Relaxed structures: Fm-3m LiF(100) on Fm-3m MnSe(100)

4 cells of LiF(100) on 1 of MnSe(100), with [001] along [011]; the film is strained by −3.7% and −3.8% in the plane and +3.0% along its normal. The learned potential PET-MAD placed the film on the substrate, for up to three pairs of terminations. DFT then relaxed up to 6 Å on each side of the interface, with the rest of the substrate held and the rest of the film rigid, and the same atoms of each slab alone.

The interface (36 F, 36 Li, 18 Mn and 18 Se atoms), relaxed in r2SCAN+rVV10:
108
Lattice="3.8196 0 0 0 7.63 0 0 0 56" pbc="T T F"
Se 1.908 1.881 7.453
Se 1.908 5.695 7.454
Mn 3.817 3.79 7.677
Mn 3.817 7.606 7.677
Mn 1.91 1.881 10.205
Mn 1.91 5.696 10.205
Se 0 3.786 10.313
Se 0 7.6 10.314
Se 1.91 1.88 13.021
Mn 0 3.788 13.021
Se 1.91 5.695 13.021
Mn 0 7.603 13.021
Mn 1.91 1.885 15.72
Se 0 3.792 15.72
Mn 1.91 5.7 15.72
Se 0 7.607 15.72
Se 1.91 1.889 18.419
Mn 0 3.797 18.419
Se 1.91 5.704 18.419
Mn 0 7.612 18.419
Mn 1.91 1.894 21.118
Se 0 3.801 21.118
Mn 1.91 5.709 21.118
Se 0 7.616 21.118
Se 1.91 1.898 23.817
Mn 0 3.806 23.817
Se 1.91 5.713 23.817
Mn 0 7.621 23.817
Se 0.001 3.79 26.506
Se 0.001 7.605 26.506
Mn 1.911 1.876 26.561
Mn 1.911 5.691 26.561
Mn 0.002 0.026 29.127
Mn 0.002 3.841 29.126
Se 1.912 1.917 29.241
Se 1.912 5.732 29.241
F 0.006 0.003 31.754
F 0.006 3.818 31.753
Li 1.916 0.003 32.067
Li 0.006 1.911 32.087
Li 1.916 3.819 32.065
Li 0.007 5.726 32.09
F 1.916 1.91 32.307
F 1.916 5.726 32.307
F 1.917 0.001 34.238
F 0.007 1.908 34.233
Li 1.917 1.908 34.196
F 1.917 3.817 34.237
F 0.007 5.724 34.231
Li 1.917 5.723 34.196
Li 0.006 0.002 34.324
Li 0.007 3.816 34.324
F 0.007 0 36.301
Li 1.917 -0.001 36.297
Li 0.007 1.907 36.302
F 1.917 1.908 36.301
F 0.007 3.816 36.302
Li 1.917 3.814 36.304
Li 0.008 5.722 36.304
F 1.917 5.723 36.301
Li 0.007 0 38.35
F 1.917 0 38.35
F 0.007 1.907 38.35
Li 1.917 1.907 38.35
Li 0.007 3.815 38.35
F 1.917 3.815 38.35
F 0.007 5.722 38.35
Li 1.917 5.722 38.35
F 0.007 0 40.392
Li 1.917 0 40.392
Li 0.007 1.907 40.392
F 1.917 1.907 40.392
F 0.007 3.815 40.392
Li 1.917 3.815 40.392
Li 0.007 5.722 40.392
F 1.917 5.722 40.392
Li 0.007 0 42.434
F 1.917 0 42.434
F 0.007 1.907 42.434
Li 1.917 1.907 42.434
Li 0.007 3.815 42.434
F 1.917 3.815 42.434
F 0.007 5.722 42.434
Li 1.917 5.722 42.434
F 0.007 0 44.476
Li 1.917 0 44.476
Li 0.007 1.907 44.476
F 1.917 1.907 44.476
F 0.007 3.815 44.476
Li 1.917 3.815 44.476
Li 0.007 5.722 44.476
F 1.917 5.722 44.476
F 1.919 0 46.528
F 0.009 1.907 46.528
Li 1.92 1.907 46.531
Li 0.01 3.814 46.531
F 1.919 3.815 46.528
F 0.009 5.722 46.528
Li 1.92 5.722 46.531
Li 0.01 7.629 46.531
Li 0.011 1.905 48.523
Li 1.92 3.812 48.523
Li 0.011 5.72 48.523
Li 1.92 7.627 48.523
F 0.01 0 48.605
F 1.92 1.907 48.605
F 0.01 3.815 48.605
F 1.92 5.722 48.605

The strained slab of Fm-3m LiF(100) alone (36 F and 36 Li atoms), relaxed in r2SCAN+rVV10:
72
Lattice="3.8196 0 0 0 7.63 0 0 0 30.24" pbc="T T F"
F 1.923 1.9 6.927
F 0.014 3.807 6.926
F 1.923 5.715 6.928
F 0.014 7.622 6.926
Li 0.014 1.899 6.985
Li 1.924 3.806 6.985
Li 0.014 5.714 6.985
Li 1.925 7.622 6.984
F 0.013 1.9 8.991
Li 1.923 1.9 8.978
Li 0.013 3.807 8.983
F 1.923 3.807 8.991
F 0.013 5.715 8.991
Li 1.923 5.714 8.975
Li 0.013 7.622 8.984
F 1.923 7.622 8.991
Li 0.012 1.9 11.036
F 1.922 1.9 11.036
F 0.012 3.808 11.035
Li 1.922 3.808 11.036
Li 0.012 5.715 11.034
F 1.922 5.715 11.036
F 0.012 7.623 11.035
Li 1.922 7.622 11.035
F 0.011 1.901 13.079
Li 1.921 1.901 13.079
Li 0.011 3.808 13.079
F 1.921 3.808 13.079
F 0.011 5.716 13.079
Li 1.921 5.716 13.079
Li 0.011 7.623 13.079
F 1.921 7.623 13.079
Li 0.011 1.901 15.121
F 1.921 1.901 15.121
F 0.011 3.808 15.121
Li 1.921 3.808 15.121
Li 0.011 5.716 15.121
F 1.921 5.716 15.121
F 0.011 7.623 15.121
Li 1.921 7.623 15.121
F 0.011 1.901 17.163
Li 1.921 1.901 17.163
Li 0.011 3.808 17.163
F 1.921 3.808 17.163
F 0.011 5.716 17.163
Li 1.921 5.716 17.163
Li 0.011 7.623 17.163
F 1.921 7.623 17.163
Li 0.011 1.901 19.205
F 1.921 1.901 19.205
F 0.011 3.808 19.205
Li 1.921 3.808 19.205
Li 0.011 5.716 19.205
F 1.921 5.716 19.205
F 0.011 7.623 19.205
Li 1.921 7.623 19.205
F 0.013 1.901 21.257
Li 1.924 1.9 21.26
Li 0.014 3.808 21.26
F 1.923 3.808 21.257
F 0.013 5.716 21.257
Li 1.924 5.715 21.26
Li 0.014 7.623 21.26
F 1.923 7.623 21.257
Li 0.014 1.898 23.252
F 1.924 1.901 23.334
F 0.014 3.808 23.334
Li 1.924 3.806 23.252
Li 0.014 5.713 23.252
F 1.924 5.716 23.334
F 0.014 7.623 23.334
Li 1.924 7.621 23.252
